Relaxed crystal structures

CaTi2Rh3 (P4/mmm), relaxed in PBEsol:
{"group": "P4/mmm", "cell": {"a": 3.063, "c": 10.341}, "sites": [["Ca", "1a", 0, 0, 0], ["Ti", "2g", 0, 0, 0.3431], ["Rh", "1d", 0.5, 0.5, 0.5], ["Rh", "2h", 0.5, 0.5, 0.2138]]}
